Relaxed surfaces of ZnHg11S12 (P1)

Miller indices refer to the conventional cell with roughly a = 8.5 Å, b = 9.3 Å, c = 9.3 Å, alpha = 88.8°, beta = 107.2°, gamma = 65.2°. A slab's termination, or an adsorbate's site, needn't be the most stable one. Unless it was free, the lattice is the bulk crystal's, which may come from another functional.

A (211) slab (44 Hg, 48 S and 4 Zn atoms), relaxed in r2SCAN with the first 48 atoms held:
96
Lattice="12.7235 0 0 -4.0892 14.4565 0 0 0 24.826" pbc="T T F"
S 9.082 2.786 10.347
S 3.569 6.437 10.395
S -0.578 13.43 10.449
Hg 6.23 0.922 10.542
S 4.767 2.784 10.461
S -0.601 6.413 10.476
S 4.891 9.976 10.459
S 0.582 10.097 10.507
S 9.38 10.243 10.538
S 3.73 13.624 10.517
S 7.972 13.58 10.493
Hg 2.026 0.794 10.646
S 0.624 2.72 10.586
Hg 2.166 4.522 10.626
Hg 6.347 4.543 10.613
Hg 10.666 4.559 10.571
S 7.904 6.333 10.567
Hg 6.353 8.122 10.65
Hg -2.125 8.23 10.559
Hg 6.499 11.711 10.58
Hg 2.21 11.819 10.592
Hg 10.471 0.869 10.779
Hg 1.983 8.165 10.821
Zn -1.58 11.519 11.202
S -1.453 11.534 13.624
S 9.846 0.727 13.672
S 11.168 4.267 13.736
S 5.699 7.721 13.726
S 6.955 11.531 13.738
S 1.458 0.624 13.844
S 5.677 0.703 13.753
Hg 4.152 2.521 13.837
S 6.86 4.388 13.784
S 2.934 4.534 13.815
S 1.525 7.871 13.77
S 10.007 7.915 13.794
Hg 8.419 9.67 13.819
Hg 0.13 13.307 13.848
Hg -0.093 2.413 13.927
Hg 0.053 6.002 13.857
Hg 8.487 6.11 13.87
Hg 4.214 9.541 13.923
S 2.812 11.467 13.864
Hg 4.355 13.27 13.903
Hg 8.536 13.29 13.89
Hg 8.26 2.456 14.099
Hg -0.064 9.616 14.056
Zn 4.697 5.81 14.479
S -2.777 12.172 6.909
S 2.783 8.505 6.959
S 11.116 1.404 7.087
Hg 4.313 10.273 7.109
S 5.789 12.104 7.13
S 2.727 1.309 7.184
Hg 0.005 3.116 7.205
Hg 4.311 3.054 7.244
S 1.531 4.896 7.207
Hg -0.002 6.68 7.231
Hg 4.25 6.679 7.201
S -1.473 8.518 7.166
Hg 0.065 10.295 7.245
Hg 8.582 10.279 7.233
S 1.575 12.105 7.236
Hg 8.413 13.928 7.175
S 9.988 4.717 7.28
S 5.784 4.895 7.268
Hg 8.49 6.524 7.35
Hg 0.052 13.895 7.274
Hg 4.313 13.936 7.262
S 7.182 1.478 7.365
S 7.105 8.446 7.381
Zn 8.949 2.789 7.8
Zn 10.297 0.616 16.201
Hg 6.326 7.83 16.848
Hg 6.207 0.426 16.94
S 11.829 2.057 16.933
Hg 10.533 4.025 16.944
Hg 2.05 4.09 16.909
S 4.891 5.898 16.904
Hg 10.509 7.694 16.941
Hg 6.428 11.51 16.901
S 4.962 13.354 16.921
Hg 1.956 0.505 17.043
Hg 6.402 4.072 16.994
S -0.677 9.5 17.015
Hg 2.205 11.288 16.967
S 0.633 13.053 17.033
S 7.798 2.177 17.135
S 0.521 5.88 17.094
Hg 2.038 7.688 17.056
Hg -2.149 11.343 17.07
S 3.524 2.264 17.158
S 9.054 5.852 17.206
S 7.823 9.612 17.182
S -3.632 13.145 17.241
S 3.621 9.42 17.272

A (211) slab (44 Hg, 48 S and 4 Zn atoms), relaxed in r2SCAN with the first 25 atoms held:
96
Lattice="12.7235 0 0 -4.0892 14.4565 0 0 0 27.2006" pbc="T T F"
Zn -1.58 11.519 11.154
S 9.846 0.727 13.624
S -1.453 11.534 13.576
S 5.677 0.703 13.705
S 11.168 4.267 13.688
S 6.86 4.388 13.736
S 5.699 7.721 13.678
S 1.525 7.871 13.722
S 10.007 7.915 13.746
S 6.955 11.531 13.69
S 1.458 0.624 13.796
Hg 4.152 2.521 13.788
S 2.934 4.534 13.767
Hg 0.053 6.002 13.809
Hg 8.487 6.11 13.822
Hg 8.419 9.67 13.771
S 2.812 11.467 13.816
Hg 0.13 13.307 13.8
Hg 8.536 13.29 13.842
Hg -0.093 2.413 13.879
Hg 4.214 9.541 13.875
Hg 4.355 13.27 13.855
Hg -0.064 9.616 14.008
Hg 8.26 2.456 14.051
Zn 4.697 5.81 14.431
S -2.716 12.192 6.849
S 11.1 1.355 6.965
S -1.421 8.482 6.998
S 2.749 1.308 7.22
Hg -0.005 3.063 7.152
S 9.973 4.604 7.17
S 1.539 4.845 7.174
Hg 0.007 6.627 7.204
Hg 0.068 10.289 7.169
S 5.647 11.849 7.195
S 1.593 12.079 7.151
Hg 8.407 13.886 7.166
S 7.182 1.342 7.31
Hg 4.244 3.142 7.321
S 5.633 5.043 7.348
Hg 8.705 10.284 7.282
Hg 4.259 13.747 7.294
Hg 0.074 13.885 7.293
Hg 8.542 6.45 7.359
S 7.256 8.432 7.417
Hg 4.375 9.741 7.354
Hg 4.282 7.105 7.452
Zn 8.952 2.653 7.793
Hg 10.619 4.612 10.199
Hg 6.385 11.789 10.226
Hg 6.32 1.023 10.293
S 9.106 2.762 10.263
Hg 6.28 4.65 10.324
Hg 2.047 0.826 10.429
Hg 2.092 4.562 10.398
S -0.616 6.433 10.435
S 3.504 6.474 10.356
Hg -2.118 8.265 10.409
S 0.56 10.148 10.402
Hg 2.16 11.904 10.359
S 7.982 13.553 10.367
Hg 10.582 0.91 10.46
S 4.775 2.814 10.515
Hg 6.455 8.207 10.48
S -0.566 13.442 10.483
S 0.604 2.719 10.562
S 7.926 6.35 10.623
Hg 1.965 8.235 10.648
S 4.881 9.971 10.56
S 9.364 10.25 10.557
S 3.729 13.643 10.577
Hg 6.16 0.46 16.828
Hg 10.475 4.234 16.815
Hg 6.323 7.786 16.774
Hg 2.013 4.086 16.91
S 4.865 5.876 16.865
Hg 10.469 7.785 16.882
Hg 2.164 11.298 16.929
Hg 6.375 11.405 16.908
Hg 1.945 0.491 17.05
S 11.891 2.345 16.965
Hg 6.378 4.053 16.996
Hg 2.044 7.704 17.023
S -0.669 9.54 16.969
Hg -2.153 11.371 17.008
S 0.594 13.073 16.951
S 7.79 2.17 17.109
S 0.518 5.912 17.05
S 8.946 5.995 17.142
S 7.836 9.564 17.099
S 4.791 13.145 17.094
S 3.49 2.263 17.193
S -3.668 13.146 17.165
S 3.602 9.447 17.26
Zn 10.102 0.224 17.97
S 11.48 1.607 18.887

A (22-1) slab (33 Hg, 36 S and 3 Zn atoms), relaxed in r2SCAN with the first 24 atoms held:
72
Lattice="9.594 0 0 1.2704 17.5867 0 0 0 23.9134" pbc="T T F"
S 0.555 4.58 10.645
S 7.208 7.556 10.643
S 3.755 1.689 10.674
S 4.213 10.556 10.675
S 1.188 13.418 10.656
S 7.819 16.197 10.663
Zn 5.468 2.563 11.907
Hg 2.544 4.703 11.908
Hg 9.218 7.671 11.913
Hg 2.366 0.367 12.047
Hg 8.811 3.153 11.991
Hg 2.907 9.128 12.042
Hg 6.184 10.566 11.995
Hg 9.536 11.941 12.024
Hg 3.155 13.475 11.962
Hg 9.806 16.476 11.952
Hg 5.882 6.283 12.151
Hg 6.46 15.041 12.243
S 7.261 1.716 13.023
S 4.598 4.485 13.105
S 1.615 7.505 13.187
S 8.2 10.4 13.229
S 2.221 16.433 13.213
S 5.125 13.322 13.271
S 2.58 3.716 6.987
S 3.13 12.517 7.005
S 5.601 0.816 7.056
S 9.1 6.496 7.072
S 9.859 15.485 7.09
S 6.35 9.629 7.173
Hg 5.181 12.26 8.139
Hg 7.585 0.731 8.325
Hg 4.533 3.573 8.288
Hg 1.528 6.58 8.268
Hg 1.791 11.136 8.346
Hg 2.286 15.367 8.312
Hg 1.307 2.334 8.384
Hg 4.964 8.222 8.416
Hg 8.581 14.031 8.401
Hg 5.591 17.025 8.46
Hg 7.831 5.232 8.571
Zn 7.981 10.11 8.612
S 7.246 12.333 9.407
S 3.539 6.715 9.541
S 9.98 9.631 9.485
S 9.587 0.798 9.602
S 4.287 15.408 9.587
S 6.464 3.618 9.688
S 5.194 8.257 14.242
S 2.326 11.294 14.328
S 5.769 17.189 14.32
S 1.528 2.65 14.379
S 8.139 5.47 14.405
S 8.705 14.197 14.357
Hg 0.228 1.008 15.456
Hg 6.858 3.848 15.535
Hg 7.351 12.648 15.524
Hg 4.474 15.617 15.484
Hg 3.822 6.901 15.583
Hg 7.131 8.601 15.604
Hg 0.916 9.894 15.579
Zn 4.016 12.087 15.62
Hg 1.119 14.338 15.586
Hg 7.795 17.336 15.572
Hg 3.524 2.666 15.659
Hg 0.519 5.648 15.707
S 5.838 11.289 16.653
S 3.19 14.087 16.749
S 9.821 17.127 16.772
S 5.533 2.446 16.876
S 9.108 8.556 16.896
S 2.517 5.55 16.962

A (01-2) slab (33 Hg, 36 S and 3 Zn atoms), relaxed in r2SCAN with the first 24 atoms held:
72
Lattice="8.3856 0 0 3.548 20.2573 0 0 0 23.8885" pbc="T T F"
S 6.741 6.985 10.619
S 4.149 0.305 10.654
S 8.322 0.33 10.688
S 2.447 6.883 10.745
S 9.275 13.776 10.666
S 5.079 13.867 10.792
Zn 2.852 4.672 11.155
Hg 5.278 11.726 11.822
Hg 9.413 11.706 11.834
Hg 3.628 18.533 11.838
Hg 1.435 1.686 11.934
Hg 6.918 4.984 11.88
Hg 4.014 8.216 11.896
Hg 8.241 8.31 11.887
Hg 6.844 15.025 11.901
Hg 10.937 14.991 11.855
Hg 7.874 18.545 11.868
Hg 5.611 1.607 11.985
S 2.766 3.318 12.982
S 5.377 9.741 13.118
S 9.506 9.795 13.23
S 6.965 3.066 13.27
S 3.614 16.622 13.27
S 8.009 16.632 13.262
S 2.786 14.725 6.963
S 1.983 1.139 7.063
S 8.653 8.01 7.081
S 4.528 8.065 7.075
S 6.174 1.286 7.156
S 6.909 14.542 7.309
Hg 4.357 15.988 8.207
Hg 3.562 2.435 8.255
Hg 7.859 2.463 8.332
Hg 1.813 9.306 8.29
Hg 5.983 9.475 8.297
Hg 2.883 12.8 8.283
Hg 8.478 15.962 8.339
Hg 8.812 6.106 8.437
Hg 4.546 6.168 8.444
Hg 5.534 19.492 8.443
Hg 9.727 19.553 8.422
Zn 6.694 13.086 8.95
S 3.138 10.822 9.545
S 7.313 11.012 9.506
S 9.901 17.465 9.509
S 4.653 4.08 9.622
S 9.09 4.06 9.616
S 5.626 17.447 9.615
S 5.709 19.617 14.177
S 4.554 6.278 14.327
S 3.127 12.952 14.255
S 7.248 12.967 14.277
S 9.787 19.516 14.282
S 8.652 6.206 14.513
Zn 10.186 17.344 14.767
Hg 3.483 0.89 15.444
Hg 4.799 4.191 15.4
Hg 3.221 10.912 15.443
Hg 7.686 0.699 15.483
Hg 9.03 4.079 15.458
Hg 7.361 10.942 15.486
Hg 8.636 14.45 15.518
Hg 5.861 17.653 15.487
Hg 5.947 7.697 15.627
Hg 4.356 14.463 15.646
Hg 1.742 7.653 15.671
S 10.13 15.957 16.511
S 0.844 2.064 16.646
S 4.992 2.227 16.661
S 3.242 9.044 16.848
S 7.401 9.074 16.882
S 5.912 15.761 16.864

A (001) slab (44 Hg, 48 S and 4 Zn atoms), relaxed in r2SCAN with the first 48 atoms held:
96
Lattice="8.3856 0 0 -0.8537 16.8171 0 0 0 31.269" pbc="T T F"
S 2.933 5.273 11.525
S 6.699 13.681 11.525
S 7.145 5.281 11.566
S 2.526 13.69 11.566
Hg 2.527 2.419 12.772
Hg 6.62 2.43 12.828
Hg 2.001 10.839 12.828
Hg 6.293 10.828 12.772
S 5.189 7.722 13.774
S 0.57 16.13 13.774
S 1.06 7.723 13.898
S 4.826 16.132 13.898
Hg 0.961 5.377 14.236
Hg 5.096 5.399 14.234
Hg 0.476 13.808 14.234
Hg 4.727 13.785 14.236
S 0.762 3.001 14.266
S 4.528 11.41 14.266
S 4.958 3.03 14.419
S 0.338 11.438 14.419
Hg 0.158 0.093 15.619
Hg 4.317 0.181 15.65
Hg 3.924 8.501 15.619
Hg -0.303 8.59 15.65
S 7.268 5.43 16.578
S 2.648 13.839 16.578
S 3.068 5.08 16.732
S 6.834 13.488 16.732
Hg 7.221 3.104 17.029
Hg 2.601 11.513 17.029
S 7.044 0.758 17.327
S 2.749 0.904 17.256
S 2.424 9.166 17.327
S 6.515 9.313 17.256
Zn 3.154 3.082 17.818
Zn 6.92 11.49 17.818
Hg 1.737 6.117 18.372
Hg 5.913 6.211 18.359
Hg 5.503 14.526 18.372
Hg 1.294 14.619 18.359
S 0.998 3.084 19.409
S 4.988 3.097 19.406
S 0.369 11.505 19.406
S 4.764 11.493 19.409
Hg 0.862 0.762 19.865
Hg 5.002 0.761 19.898
Hg 0.382 9.169 19.898
Hg 4.628 9.171 19.865
S 4.824 8.094 7.677
Hg 5.038 10.425 7.799
S 5.295 12.741 7.849
S 1.681 3.854 8.067
Hg 7.118 7.89 8.084
S 0.502 15.978 8.122
Hg 6.544 16.015 8.122
Hg 1.528 1.52 8.191
S 1.198 11.914 8.243
S 5.896 3.632 8.273
S 4.276 16.422 8.481
S 0.971 7.779 8.743
Zn 5.687 1.647 9.317
Zn 1.266 9.953 9.33
Hg 3.695 13.108 9.546
Hg 0.053 4.485 9.677
Hg 4.284 4.552 9.697
Hg -0.267 12.922 9.763
S 3.628 1.519 10.862
S 7.654 1.521 10.878
S 3.14 9.948 10.899
S 7.496 9.924 10.937
Hg 2.714 15.994 11.17
Hg 3.096 7.598 11.262
Hg 7.483 7.593 11.36
Hg 6.88 16.016 11.384
S 0.452 6.856 20.247
S 4.707 6.86 20.3
S 0.022 15.266 20.27
S 4.318 15.277 20.295
Hg 3.487 12.369 21.237
Hg 3.803 3.963 21.313
Hg -0.163 3.796 21.369
Hg 7.678 12.205 21.424
Hg 2.043 15.353 22.583
S 3.158 0.897 22.737
Hg 2.426 6.983 22.654
S 2.661 9.344 22.742
S 1.904 13.008 22.869
S 6.546 4.221 22.975
S 2.305 4.651 23.006
Hg 6.9 6.544 22.986
Hg 4.973 9.232 23.117
Hg 5.461 0.801 23.167
S 6.145 12.662 23.151
Hg 6.548 14.97 23.155
S 7.276 8.853 23.282
S 7.763 0.464 23.396
